Relaxed point defects in Hg5Cd11P32 (P1)

Each is one defect in a periodic cell, named by the atoms that it adds and removes. Nearby atoms may have rearranged, and its site needn't be the most stable one. Unless it was free, the lattice is the bulk crystal's, which may come from another functional.

One Cd vacancy (Cd10Hg5P32, charge -1, atomic moments summing to 0.6 μB), relaxed in r2SCAN+rVV10:
47
Lattice="4.2484 10.079 0.001 4.2581 -1.3077 9.9979 10.987 -0.0038 -0.0032" pbc="T T T"
P 4.397 7.789 0.221
Cd 2.158 2.866 0.297
Cd 7.32 1.264 0.426
P 5.581 6.1 0.954
P 3.48 0.828 1.22
Hg 9.427 5.262 1.177
P 7.562 6.965 1.426
P 9.685 1.535 1.542
P 11.81 6.328 1.738
P 5.461 1.155 2.13
Cd 15.186 9.462 2.148
P 12.886 4.502 2.224
P 2.349 -0.082 2.862
P 9.771 3.263 2.891
Cd 4.31 4.967 2.92
P 7.651 8.138 3.298
P 5.571 2.843 3.547
P 11.889 7.492 3.616
Cd 10.022 9.213 3.734
P 11.738 3.595 3.845
P 13.886 8.294 4.069
Hg 8.031 2.94 4.615
Cd 13.168 1.638 4.787
P 15 6.57 4.858
Cd 6.418 7.2 5.325
P 4.553 2.34 5.411
Hg 11.667 5.72 5.516
P 5.576 0.502 6.008
P 7.733 5.154 6.142
Cd 9.483 -0.453 6.324
P 7.605 1.233 6.459
P 14.021 5.778 6.633
P 11.821 0.66 6.751
P 9.702 5.531 7.085
P 17.117 8.884 7.216
P 6.413 4.198 7.597
Hg 4.289 -0.707 7.907
P 13.981 7.588 7.901
P 7.609 2.508 8.25
P 9.762 7.219 8.49
P 11.914 1.791 8.649
Hg 10.079 3.487 8.616
P 15.955 7.952 8.828
P 13.923 2.695 8.927
Cd 17.229 5.815 9.562
Cd 12.145 7.488 9.628
P 14.99 0.98 9.769

One P vacancy (Cd11Hg5P31, charge +1), relaxed in r2SCAN+rVV10:
47
Lattice="4.2484 10.079 0.001 4.2581 -1.3077 9.9979 10.987 -0.0038 -0.0032" pbc="T T T"
P 4.403 7.739 0.179
Cd 7.363 1.224 0.447
Cd 2.105 2.759 0.5
P 5.618 6.081 0.945
P 3.526 0.766 1.219
Hg 9.38 5.252 1.337
P 9.74 1.503 1.523
P 7.576 6.967 1.452
P 11.774 6.324 1.738
P 5.487 1.138 2.135
Cd 15.174 9.386 2.128
P 12.897 4.539 2.226
P 2.335 -0.165 2.833
P 9.781 3.222 2.885
Cd 4.323 4.973 2.9
P 7.673 8.087 3.347
P 5.589 2.841 3.513
P 11.905 7.496 3.615
P 11.743 3.587 3.827
Cd 10.029 9.197 3.75
P 13.872 8.345 4.116
Hg 8.06 2.745 4.586
Cd 13.03 1.544 4.694
P 15.028 6.619 4.813
P 4.432 2.196 5.251
Hg 11.578 5.699 5.424
Cd 6.484 7.032 5.399
P 5.558 0.508 6.013
Cd 9.358 -0.345 6.432
P 7.745 4.926 6.395
P 13.989 5.858 6.582
P 11.785 0.652 6.733
P 7.417 1.459 6.698
P 9.716 5.521 7.092
P 17.072 8.865 7.143
Cd 15.507 3.806 7.254
Hg 4.217 -0.761 7.799
P 7.07 3.392 7.883
P 13.97 7.59 7.927
P 9.76 7.234 8.478
P 11.959 1.747 8.638
Hg 10.439 3.672 8.618
P 15.953 7.942 8.789
P 13.937 2.652 9.068
Cd 17.241 5.865 9.61
Cd 12.132 7.456 9.633
P 15.04 0.898 9.727

One P vacancy (Cd11Hg5P31, charge -1, atomic moments summing to 1 μB), relaxed in r2SCAN+rVV10:
47
Lattice="4.2484 10.079 0.001 4.2581 -1.3077 9.9979 10.987 -0.0038 -0.0032" pbc="T T T"
P 4.299 7.723 0.145
Cd 7.326 1.215 0.424
Cd 2.194 2.783 0.355
P 5.55 6.084 0.939
P 3.509 0.801 1.217
Hg 9.502 5.352 1.315
P 7.534 6.957 1.41
P 9.65 1.553 1.647
P 11.912 6.379 1.611
Cd 15.14 9.398 2.071
P 5.464 1.179 2.161
P 12.833 4.505 2.228
P 2.308 -0.106 2.802
Cd 4.283 4.964 2.888
P 9.719 3.3 3.005
P 7.659 8.159 3.248
P 5.578 2.872 3.568
P 11.89 7.474 3.555
Cd 10.036 9.204 3.717
P 11.712 3.626 3.886
P 13.858 8.324 4.063
Cd 13.087 1.59 4.731
Hg 7.969 3.143 4.839
P 15.033 6.64 4.808
Cd 6.505 7.248 5.267
P 4.503 2.216 5.371
Hg 11.536 5.847 5.479
P 5.615 0.441 6.013
P 7.649 5.313 6.335
Cd 9.407 -0.449 6.375
P 7.556 1.29 6.596
P 14.035 5.843 6.578
P 11.784 0.664 6.759
P 9.671 5.557 7.081
P 17.102 8.907 7.205
Cd 15.676 3.804 7.427
Hg 4.292 -0.722 7.91
P 14.054 7.569 7.94
P 7.367 2.585 8.339
P 9.78 7.214 8.515
Hg 9.859 3.42 8.642
P 11.822 1.796 8.651
Cd 17.482 5.458 8.801
P 16.059 7.851 8.828
P 13.857 2.654 9.068
Cd 12.157 7.463 9.619
P 14.954 0.945 9.862

One P vacancy (Cd11Hg5P31, charge -3), relaxed in r2SCAN+rVV10:
47
Lattice="4.2484 10.079 0.001 4.2581 -1.3077 9.9979 10.987 -0.0038 -0.0032" pbc="T T T"
P 4.309 7.735 0.154
Cd 2.196 2.796 0.286
Cd 7.327 1.27 0.399
P 5.547 6.085 0.952
P 3.485 0.796 1.221
Hg 9.525 5.342 1.247
P 7.539 6.948 1.414
P 9.638 1.56 1.64
P 11.88 6.43 1.606
P 5.453 1.184 2.145
P 12.849 4.537 2.138
Cd 15.147 9.413 2.082
P 2.32 -0.11 2.836
Cd 4.243 4.951 2.9
P 9.747 3.313 2.99
P 7.667 8.14 3.268
P 5.578 2.872 3.565
P 11.906 7.509 3.569
Cd 10.038 9.218 3.722
P 11.746 3.682 3.84
P 13.893 8.297 4.068
Cd 13.106 1.65 4.737
Hg 7.986 3.18 4.83
P 15.028 6.584 4.828
Cd 6.501 7.161 5.277
P 4.533 2.247 5.402
Hg 11.524 5.897 5.497
P 5.617 0.435 6.012
Cd 9.446 -0.491 6.339
P 7.601 1.211 6.516
P 7.567 5.229 6.452
P 14.009 5.828 6.6
P 11.772 0.679 6.724
P 9.633 5.511 7.085
P 17.109 8.912 7.142
Cd 15.774 3.877 7.503
Hg 4.253 -0.751 7.91
P 14.073 7.572 7.949
P 7.409 2.526 8.245
P 9.767 7.187 8.496
P 11.84 1.818 8.606
Hg 9.803 3.337 8.721
P 16.077 7.935 8.82
P 13.884 2.639 9.038
Cd 17.305 5.519 9.064
Cd 12.149 7.457 9.61
P 14.968 0.917 9.851

One P vacancy (Cd11Hg5P31, charge -2, atomic moments summing to 0.5 μB), relaxed in r2SCAN+rVV10:
47
Lattice="4.2484 10.079 0.001 4.2581 -1.3077 9.9979 10.987 -0.0038 -0.0032" pbc="T T T"
P 4.331 7.741 0.165
Cd 2.14 2.766 0.33
Cd 7.333 1.243 0.41
P 5.558 6.082 0.949
P 3.494 0.803 1.221
Hg 9.514 5.331 1.284
P 7.546 6.948 1.405
P 11.893 6.383 1.604
P 9.618 1.547 1.67
P 5.462 1.178 2.145
Cd 15.144 9.413 2.103
P 12.854 4.509 2.168
P 2.32 -0.11 2.822
Cd 4.255 4.947 2.896
P 9.733 3.306 3.011
P 7.672 8.146 3.251
P 5.585 2.867 3.559
P 11.906 7.485 3.552
Cd 10.045 9.208 3.712
P 11.738 3.651 3.855
P 13.876 8.299 4.083
Cd 13.09 1.621 4.736
P 15.027 6.59 4.819
Hg 7.98 3.176 4.857
Cd 6.471 7.225 5.243
P 4.519 2.224 5.374
Hg 11.545 5.827 5.465
P 5.613 0.433 6.013
Cd 9.418 -0.461 6.368
P 7.596 5.312 6.389
P 7.561 1.266 6.575
P 14.029 5.821 6.608
P 11.763 0.691 6.744
P 9.648 5.559 7.071
P 17.095 8.925 7.133
Cd 15.797 3.798 7.448
Hg 4.235 -0.753 7.897
P 14.064 7.567 7.946
P 7.359 2.553 8.323
P 9.783 7.217 8.506
P 11.837 1.818 8.637
Hg 9.851 3.432 8.632
P 16.068 7.914 8.803
Cd 17.42 5.551 8.953
P 13.883 2.63 9.068
Cd 12.161 7.469 9.621
P 14.937 0.888 9.87

One interstitial Hg atom (Cd11Hg6P32, charge +2), relaxed in r2SCAN+rVV10:
49
Lattice="4.2484 10.079 0.001 4.2581 -1.3077 9.9979 10.987 -0.0038 -0.0032" pbc="T T T"
Cd 2.189 2.834 0.3
P 4.422 7.726 0.291
Cd 7.34 1.292 0.386
P 5.603 6.051 1.008
P 3.488 0.814 1.149
Hg 9.397 5.291 1.351
P 7.557 6.958 1.429
P 9.658 1.559 1.585
P 11.835 6.19 1.643
P 5.463 1.194 2.048
Cd 15.167 9.485 2.103
P 12.92 4.419 2.235
P 2.33 -0.082 2.763
P 9.747 3.276 2.938
Cd 4.316 4.909 2.95
Cd 10.051 9.056 3.171
P 7.639 8.157 3.273
P 5.61 2.789 3.548
P 11.928 7.404 3.455
P 11.735 3.567 3.85
P 13.863 8.311 4.001
Cd 13.023 1.513 4.709
Hg 8.024 3.014 4.663
P 15.008 6.62 4.777
P 4.502 2.001 5.238
Cd 6.427 7.235 5.306
Hg 11.531 5.633 5.39
Hg 10.756 8.364 5.981
P 7.737 5.192 6.147
Cd 9.441 -0.454 6.309
P 5.623 0.666 6.465
P 7.662 1.387 6.549
P 13.897 5.896 6.494
P 11.786 0.644 6.735
Cd 15.128 3.759 7.134
P 9.683 5.474 7.124
P 17.07 8.866 7.198
P 6.545 4.334 7.746
P 13.965 7.578 7.911
Hg 4.041 -0.877 8.269
P 7.667 2.596 8.364
P 9.739 7.163 8.541
P 11.883 1.795 8.603
Hg 10.079 3.48 8.756
P 15.924 7.945 8.824
P 13.841 2.674 9.077
Cd 12.126 7.443 9.613
Cd 17.263 5.931 9.665
P 15.004 1 9.862

One interstitial Cd atom (Cd12Hg5P32, charge +2), loosely relaxed in r2SCAN+rVV10:
49
Lattice="4.2484 10.079 0.001 4.2581 -1.3077 9.9979 10.987 -0.0038 -0.0032" pbc="T T T"
P 4.429 7.858 0.235
Cd 2.186 2.872 0.308
Cd 7.307 1.278 0.399
Hg 9.633 5.578 0.914
P 5.489 6.099 0.944
P 3.47 0.811 1.186
P 9.664 1.543 1.497
P 7.481 6.845 1.595
P 11.855 6.377 1.717
P 5.456 1.18 2.077
Cd 15.154 9.489 2.145
P 12.794 4.485 2.211
P 2.296 -0.054 2.822
Cd 4.155 4.989 2.889
P 9.754 3.191 2.956
P 5.552 2.895 3.438
P 7.6 8.207 3.353
Cd 7.597 4.757 3.479
P 11.854 7.554 3.581
Cd 9.981 9.241 3.682
P 11.705 3.636 3.884
P 13.839 8.364 4.066
Cd 13.058 1.593 4.736
Hg 8.512 2.193 4.824
P 14.972 6.633 4.797
P 4.501 2.206 5.208
Hg 11.482 5.841 5.39
Cd 6.321 7.377 5.382
P 5.535 0.441 5.972
P 7.715 5.31 6.135
Cd 9.494 -0.53 6.416
P 13.861 5.93 6.528
P 7.5 1.07 6.677
P 11.78 0.705 6.77
Cd 15.13 3.831 7.094
P 9.689 5.59 7.066
P 17.094 8.953 7.264
P 6.564 4.29 7.689
Hg 4.258 -0.724 7.91
P 13.992 7.56 7.995
P 7.663 2.531 8.294
P 9.804 7.261 8.505
Hg 10.081 3.578 8.585
P 11.837 1.841 8.653
P 15.974 7.96 8.86
P 13.858 2.658 9.001
Cd 17.319 5.926 9.615
Cd 12.129 7.436 9.688
P 15.014 0.979 9.776

One interstitial Cd atom (Cd12Hg5P32, charge -2), relaxed in r2SCAN+rVV10:
49
Lattice="4.2484 10.079 0.001 4.2581 -1.3077 9.9979 10.987 -0.0038 -0.0032" pbc="T T T"
P 4.511 7.803 0.277
Cd 2.203 2.902 0.395
Cd 7.394 1.197 0.475
P 5.655 6.086 0.951
P 3.327 0.746 1.143
P 9.857 1.483 1.36
Hg 9.466 5.185 1.413
P 7.639 6.959 1.371
P 11.844 6.28 1.826
P 5.336 1.024 1.969
Cd 15.194 9.42 2.198
P 12.957 4.484 2.311
P 2.351 -0.201 2.87
P 9.865 3.053 2.906
Cd 4.415 4.902 2.918
P 7.75 8.075 3.28
P 5.574 2.675 3.399
P 11.915 7.418 3.686
Cd 10.163 9.242 3.675
Cd 8.062 1.245 3.829
Hg 7.578 4.591 3.771
P 11.816 3.521 3.884
P 13.887 8.284 4.121
Cd 13.146 1.495 4.757
P 15.049 6.552 4.809
P 4.561 2.089 5.239
Cd 6.462 7.217 5.332
Hg 11.455 5.666 5.457
P 5.648 0.36 6.017
Cd 9.45 -0.502 6.435
P 7.729 5.224 6.415
P 7.624 1.242 6.454
P 13.951 5.853 6.548
P 11.824 0.609 6.775
Cd 15.279 3.766 7.107
P 9.704 5.52 7.219
P 17.172 8.87 7.225
Hg 4.331 -0.743 7.896
P 6.613 4.193 7.984
P 14.071 7.524 7.968
P 7.735 2.369 8.349
P 9.84 7.248 8.542
P 11.922 1.754 8.657
Hg 10.094 3.441 8.702
P 16.057 7.908 8.847
P 13.875 2.69 9.033
Cd 12.165 7.484 9.604
P 15.129 1.023 9.656
Cd 17.34 5.897 9.809

One interstitial Cd atom (Cd12Hg5P32, charge -4), loosely relaxed in r2SCAN+rVV10:
49
Lattice="4.2484 10.079 0.001 4.2581 -1.3077 9.9979 10.987 -0.0038 -0.0032" pbc="T T T"
Cd 7.197 1.761 0.146
Cd 2.326 2.8 0.341
P 4.426 7.716 0.322
P 5.663 6.017 0.9
P 3.561 0.692 1.032
P 7.594 6.934 1.393
Cd 12.195 9.439 1.509
P 9.741 1.652 1.594
Hg 9.399 5.293 1.721
P 11.833 6.193 1.735
P 5.522 1.293 2.129
Cd 15.187 9.493 2.125
P 12.939 4.412 2.29
P 2.391 -0.117 2.669
Cd 4.367 4.972 2.88
P 9.856 3.238 3.09
P 7.714 8.163 3.249
P 11.944 7.433 3.575
P 5.637 2.942 3.75
Cd 10.047 9.28 3.705
P 11.84 3.583 3.979
P 13.913 8.296 4.081
Cd 13.059 1.416 4.646
Hg 8.041 2.746 4.719
P 15.061 6.599 4.777
Cd 6.541 7.094 5.247
P 4.428 2.108 5.354
Hg 11.497 5.78 5.444
P 5.488 0.333 6.052
P 7.815 5.06 6.104
Cd 9.253 -0.584 6.269
P 11.556 0.441 6.423
P 13.929 5.788 6.441
P 7.48 1.153 6.561
P 16.959 8.81 7.008
P 9.701 5.634 7.154
Cd 15.236 3.755 7.27
P 6.675 4.266 7.772
P 13.851 7.474 7.793
Hg 3.875 -0.692 8.186
P 12.255 1.917 8.252
P 7.785 2.486 8.332
Hg 10.359 3.514 8.507
P 9.679 7.311 8.592
P 15.802 7.925 8.67
P 14.061 2.942 9.39
Cd 12.059 7.372 9.549
Cd 17.241 5.926 9.653
P 15.124 1.141 9.878

One interstitial Cd atom (Cd12Hg5P32, charge +1, atomic moments summing to 0.5 μB), loosely relaxed in r2SCAN+rVV10:
49
Lattice="4.2484 10.079 0.001 4.2581 -1.3077 9.9979 10.987 -0.0038 -0.0032" pbc="T T T"
P 4.443 7.872 0.231
Cd 2.152 2.865 0.319
Cd 7.297 1.274 0.408
P 5.552 6.136 0.928
P 3.422 0.809 1.182
Hg 9.528 5.41 1.152
P 7.536 6.995 1.428
P 9.656 1.545 1.516
P 11.828 6.353 1.737
P 5.412 1.116 2.05
P 12.862 4.501 2.219
Cd 15.143 9.492 2.152
P 2.288 -0.078 2.828
P 9.786 3.243 2.919
Cd 4.264 4.952 2.887
P 7.614 8.181 3.305
Cd 7.411 4.955 3.439
P 5.586 2.787 3.453
P 11.858 7.527 3.596
Cd 9.985 9.214 3.675
P 11.746 3.629 3.874
P 13.84 8.342 4.062
Cd 13.067 1.58 4.727
Hg 8.321 2.465 4.756
P 14.973 6.615 4.791
P 4.496 2.181 5.232
Hg 11.459 5.801 5.403
Cd 6.359 7.284 5.357
P 5.552 0.426 5.979
P 7.736 5.224 6.215
Cd 9.483 -0.488 6.365
P 13.87 5.928 6.534
P 7.528 1.131 6.615
P 11.788 0.688 6.748
Cd 15.153 3.83 7.116
P 9.699 5.578 7.123
P 17.111 8.932 7.213
P 6.563 4.268 7.795
Hg 4.255 -0.721 7.896
P 14.016 7.59 7.958
P 7.678 2.493 8.329
P 9.804 7.279 8.498
P 11.864 1.813 8.637
Hg 10.108 3.556 8.626
P 15.995 7.97 8.833
P 13.858 2.662 9.041
Cd 12.129 7.537 9.606
Cd 17.308 5.94 9.676
P 15.002 0.954 9.775

One interstitial Cd atom (Cd12Hg5P32, charge -3, atomic moments summing to 0.4 μB), relaxed in r2SCAN+rVV10:
49
Lattice="4.2484 10.079 0.001 4.2581 -1.3077 9.9979 10.987 -0.0038 -0.0032" pbc="T T T"
Cd 7.241 1.656 0.162
Cd 2.315 2.805 0.336
P 4.425 7.762 0.305
P 5.629 6.054 0.933
P 3.582 0.741 1.118
P 7.574 6.952 1.398
P 9.718 1.649 1.58
Hg 9.385 5.299 1.587
Cd 12.213 9.368 1.568
P 11.793 6.216 1.71
P 5.539 1.211 2.123
P 12.908 4.442 2.245
Cd 15.193 9.505 2.155
P 2.392 -0.12 2.724
Cd 4.321 4.978 2.891
P 9.834 3.27 3.033
P 7.707 8.141 3.256
P 5.572 2.874 3.632
P 11.978 7.437 3.585
Cd 10.045 9.201 3.763
P 11.811 3.605 3.932
P 13.953 8.32 4.14
Cd 13.026 1.465 4.651
Hg 7.997 2.872 4.659
P 15.066 6.59 4.811
P 4.416 2.1 5.314
Cd 6.531 7.098 5.257
Hg 11.5 5.762 5.441
P 5.516 0.364 6.054
P 7.836 5.099 6.148
Cd 9.287 -0.549 6.333
P 11.595 0.494 6.477
P 7.504 1.199 6.491
P 13.914 5.811 6.47
P 17.007 8.843 7.003
Cd 15.233 3.764 7.217
P 9.732 5.57 7.18
P 6.657 4.26 7.766
P 13.912 7.491 7.838
Hg 3.956 -0.707 8.127
P 12.179 1.902 8.3
P 7.746 2.46 8.297
Hg 10.243 3.433 8.628
P 9.708 7.286 8.559
P 15.88 7.948 8.68
P 14.053 2.87 9.301
Cd 17.255 5.894 9.645
Cd 12.1 7.427 9.574
P 15.123 1.087 9.863

One interstitial P atom (Cd11Hg5P33, charge +1), relaxed in r2SCAN+rVV10:
49
Lattice="4.2484 10.079 0.001 4.2581 -1.3077 9.9979 10.987 -0.0038 -0.0032" pbc="T T T"
P 4.47 7.849 0.238
Cd 2.168 2.808 0.314
Cd 7.367 1.191 0.36
P 5.597 6.134 0.948
P 3.291 0.597 0.982
Hg 9.395 5.247 1.385
P 7.588 6.93 1.433
P 9.691 1.529 1.558
P 11.8 6.32 1.732
P 5.286 0.836 1.834
P 5.664 2.911 1.91
P 12.882 4.483 2.201
Cd 15.131 9.455 2.154
P 2.31 -0.157 2.764
P 9.811 3.24 2.94
Cd 4.224 5.107 2.903
P 7.653 8.112 3.273
P 11.861 7.503 3.587
Cd 9.986 9.201 3.728
P 11.785 3.601 3.862
P 5.873 3.397 4.019
P 13.809 8.377 4.068
Cd 13.136 1.551 4.623
Hg 8.321 2.868 4.84
P 15.017 6.718 4.801
P 4.544 2.195 5.214
Cd 6.5 7.152 5.31
Hg 11.499 5.773 5.415
P 5.668 0.471 5.981
P 7.824 5.146 6.196
Cd 9.524 -0.44 6.368
P 13.945 5.922 6.511
P 7.64 1.224 6.572
P 11.894 0.643 6.686
Cd 15.152 3.77 7.175
P 9.749 5.536 7.15
P 17.187 8.866 7.159
P 6.6 4.261 7.783
Hg 4.335 -0.706 7.859
P 14.056 7.598 7.923
P 7.694 2.488 8.362
P 9.817 7.251 8.482
P 11.908 1.763 8.588
Hg 10.131 3.503 8.684
P 16.064 7.911 8.77
P 13.856 2.656 9.099
Cd 12.164 7.289 9.53
Cd 17.334 5.883 9.695
P 15 0.939 9.784

One interstitial P atom (Cd11Hg5P33, charge -1), loosely relaxed in r2SCAN+rVV10:
49
Lattice="4.2484 10.079 0.001 4.2581 -1.3077 9.9979 10.987 -0.0038 -0.0032" pbc="T T T"
P 4.502 7.9 0.226
Cd 7.388 1.329 0.412
Cd 2.242 2.751 0.363
P 5.573 6.14 0.965
P 3.59 0.764 1.264
Hg 9.295 5.194 1.356
P 9.761 1.559 1.451
P 11.724 6.037 1.539
P 7.561 6.945 1.476
P 5.553 1.219 2.12
Cd 15.453 9.671 2.053
P 12.901 4.363 2.239
P 2.527 -0.169 2.938
P 9.756 3.201 2.91
Cd 4.3 4.972 2.91
P 11.775 7.278 3.31
P 7.869 8.071 3.333
P 13.83 7.949 3.401
P 5.631 2.896 3.536
Cd 6.515 -0.48 3.806
P 11.711 3.538 3.86
P 9.181 -0.134 4.14
Hg 8.059 2.951 4.733
Cd 13.078 1.542 4.766
P 14.983 6.674 4.77
P 4.491 2.233 5.272
Hg 11.375 5.805 5.285
Cd 6.438 7.286 5.274
P 5.621 0.535 6.078
P 7.728 5.212 6.189
P 13.833 6.041 6.487
Cd 9.451 -0.352 6.599
P 7.565 1.374 6.673
P 11.826 0.667 6.795
Cd 15.166 3.951 7.117
P 9.711 5.533 7.099
P 17.145 8.892 7.234
Hg 4.303 -0.706 7.927
P 6.559 4.428 7.852
P 14.009 7.653 7.989
P 7.614 2.628 8.432
P 9.84 7.246 8.458
P 11.926 1.848 8.62
Hg 10.054 3.501 8.711
P 15.995 7.989 8.868
P 13.866 2.763 9.025
P 15.06 1.069 9.719
Cd 12.177 7.438 9.688
Cd 17.325 6.002 9.789

One interstitial P atom (Cd11Hg5P33, charge -3), loosely relaxed in r2SCAN+rVV10:
49
Lattice="4.2484 10.079 0.001 4.2581 -1.3077 9.9979 10.987 -0.0038 -0.0032" pbc="T T T"
Cd 2.195 2.877 0.248
P 4.4 7.79 0.234
Cd 7.35 1.155 0.464
P 5.545 6.07 0.946
P 3.418 0.835 1.134
Hg 9.373 5.277 1.269
P 7.512 6.938 1.394
P 9.754 1.588 1.477
P 11.709 6.241 1.601
P 5.351 1.24 2.063
P 12.821 4.467 2.145
Cd 15.148 9.486 2.132
P 12.158 9.421 2.748
P 2.309 -0.091 2.77
P 9.78 3.265 2.875
Cd 4.18 5.013 2.913
P 7.604 8.132 3.235
P 12.565 7.456 3.409
P 5.501 2.89 3.507
Cd 9.877 9.201 3.683
P 11.691 3.715 3.872
P 14.436 8.282 4.309
Hg 7.995 2.744 4.507
Cd 12.955 1.608 4.642
P 15.274 6.397 4.998
P 4.401 2.158 5.248
Hg 11.261 6.374 5.22
Cd 6.667 7.099 5.359
P 5.5 0.396 5.978
P 7.952 5.066 6.114
Cd 9.421 -0.502 6.356
P 7.515 1.166 6.408
P 13.858 5.851 6.568
P 11.74 0.616 6.669
P 9.857 5.495 7.123
P 17.104 8.875 7.098
Cd 15.222 3.8 7.178
P 6.698 4.26 7.707
Hg 4.204 -0.744 7.946
P 14.019 7.538 7.938
P 7.707 2.414 8.215
P 9.771 7.212 8.506
P 11.912 1.708 8.588
Hg 10.127 3.426 8.686
P 16.013 7.947 8.755
P 13.82 2.679 9.042
Cd 17.236 5.864 9.637
Cd 12.141 7.482 9.623
P 15.056 1.023 9.719

Hg in place of one P atom (Cd11Hg6P31, charge -1), relaxed in r2SCAN+rVV10:
48
Lattice="4.2484 10.079 0.001 4.2581 -1.3077 9.9979 10.987 -0.0038 -0.0032" pbc="T T T"
P 4.302 7.736 0.119
Cd 2.114 2.904 0.227
Cd 7.275 1.342 0.467
P 5.561 6.099 0.907
P 3.438 0.86 1.283
Hg 9.335 5.259 1.383
P 7.521 7.004 1.4
P 9.675 1.526 1.577
P 11.722 6.371 1.76
Cd 15.214 9.422 2.026
P 5.424 1.189 2.183
P 12.839 4.547 2.157
Cd 4.262 4.947 2.841
P 2.314 -0.115 2.884
P 9.78 3.236 2.955
P 7.646 8.119 3.299
P 5.561 2.889 3.577
P 11.908 7.556 3.591
P 11.765 3.649 3.833
Cd 9.985 9.222 3.751
P 13.948 8.27 3.971
Cd 13.133 1.642 4.738
Hg 7.988 3.066 4.69
P 15.025 6.555 4.793
Cd 6.449 7.146 5.319
P 4.52 2.287 5.418
Hg 11.535 5.845 5.392
P 5.584 0.459 6.016
Cd 9.52 -0.47 6.163
P 7.772 5.181 6.177
P 7.639 1.135 6.369
P 13.912 5.974 6.573
P 11.806 0.702 6.715
P 9.715 5.572 7.014
P 17.087 8.918 7.141
Cd 15.235 4.004 7.44
Hg 4.228 -0.746 7.876
P 13.956 7.712 7.911
Hg 6.841 3.824 8.196
P 8.196 1.699 8.408
Hg 10.181 3.605 8.529
P 9.738 7.227 8.47
P 11.879 1.797 8.627
P 15.923 8.08 8.8
P 13.837 2.636 9.109
Cd 16.959 5.93 9.586
Cd 12.095 7.589 9.638
P 14.978 0.914 9.792

Hg in place of one P atom (Cd11Hg6P31, charge -3), loosely relaxed in r2SCAN+rVV10:
48
Lattice="4.2484 10.079 0.001 4.2581 -1.3077 9.9979 10.987 -0.0038 -0.0032" pbc="T T T"
Cd 2.16 2.971 0.342
P 4.514 7.877 0.264
Cd 7.464 1.016 0.59
P 2.849 0.627 1.01
P 5.606 6.127 0.99
Hg 5.051 1.956 1.19
Hg 9.41 5.24 1.446
P 7.603 6.956 1.447
P 9.81 1.55 1.505
P 11.809 6.312 1.817
P 12.952 4.528 2.306
Cd 15.112 9.421 2.274
Cd 6.079 -0.353 2.853
P 2.259 -0.217 2.914
P 9.814 3.188 2.957
Cd 4.376 5.06 3.01
P 7.819 8.167 3.275
P 5.543 2.953 3.621
P 11.718 7.508 3.652
P 11.784 3.565 3.89
P 13.688 8.371 4.125
Hg 7.879 3.086 4.555
Cd 13.152 1.536 4.703
P 14.956 6.738 4.832
Cd 6.466 7.251 5.23
P 4.497 2.184 5.351
Hg 11.46 5.716 5.436
P 5.665 0.394 5.837
P 7.74 5.192 6.187
Cd 9.471 -0.409 6.433
P 7.594 1.276 6.416
P 13.903 5.969 6.563
P 11.845 0.624 6.739
Cd 15.144 3.831 7.205
P 9.688 5.458 7.168
P 17.225 8.882 7.166
Hg 4.417 -0.635 7.832
P 6.576 4.314 7.807
P 14.081 7.627 7.999
P 7.624 2.467 8.26
P 9.824 7.209 8.458
P 11.885 1.687 8.687
Hg 10.023 3.349 8.785
P 16.12 7.917 8.779
P 13.79 2.723 9.106
Cd 12.164 7.447 9.632
P 15.037 1.06 9.73
Cd 17.361 5.891 9.779

Hg in place of one P atom (Cd11Hg6P31, charge -2, atomic moments summing to 0.4 μB), loosely relaxed in r2SCAN+rVV10:
48
Lattice="4.2484 10.079 0.001 4.2581 -1.3077 9.9979 10.987 -0.0038 -0.0032" pbc="T T T"
P 4.513 7.881 0.243
Cd 2.156 2.987 0.327
Cd 7.532 1.171 0.393
P 5.604 6.123 0.945
P 2.911 0.681 0.981
Hg 9.404 5.261 1.436
P 7.586 6.964 1.404
P 9.798 1.578 1.501
Hg 5.248 1.265 1.592
P 11.813 6.323 1.772
Cd 15.105 9.451 2.223
P 12.95 4.538 2.282
P 2.227 -0.155 2.86
P 9.805 3.222 2.953
Cd 4.396 5.027 2.974
P 7.705 8.162 3.245
Cd 10.086 9.374 3.533
P 5.556 2.918 3.595
P 11.804 7.484 3.628
P 11.781 3.593 3.869
P 13.748 8.376 4.096
Hg 7.881 3.09 4.566
Cd 13.147 1.563 4.686
P 14.97 6.708 4.805
Cd 6.434 7.256 5.24
P 4.486 2.228 5.337
Hg 11.498 5.72 5.432
P 5.629 0.462 5.957
P 7.722 5.201 6.166
Cd 9.475 -0.397 6.389
P 7.604 1.298 6.436
P 13.913 5.982 6.55
P 11.842 0.661 6.698
P 9.678 5.506 7.104
P 17.208 8.917 7.127
Cd 15.166 3.863 7.205
P 6.598 4.32 7.813
Hg 4.352 -0.652 7.907
P 14.076 7.648 7.974
P 7.661 2.483 8.277
P 9.802 7.229 8.434
P 11.882 1.775 8.611
Hg 10.044 3.45 8.687
P 16.124 7.934 8.747
P 13.799 2.753 9.087
Cd 12.135 7.454 9.582
P 15.031 1.089 9.732
Cd 17.366 5.919 9.754
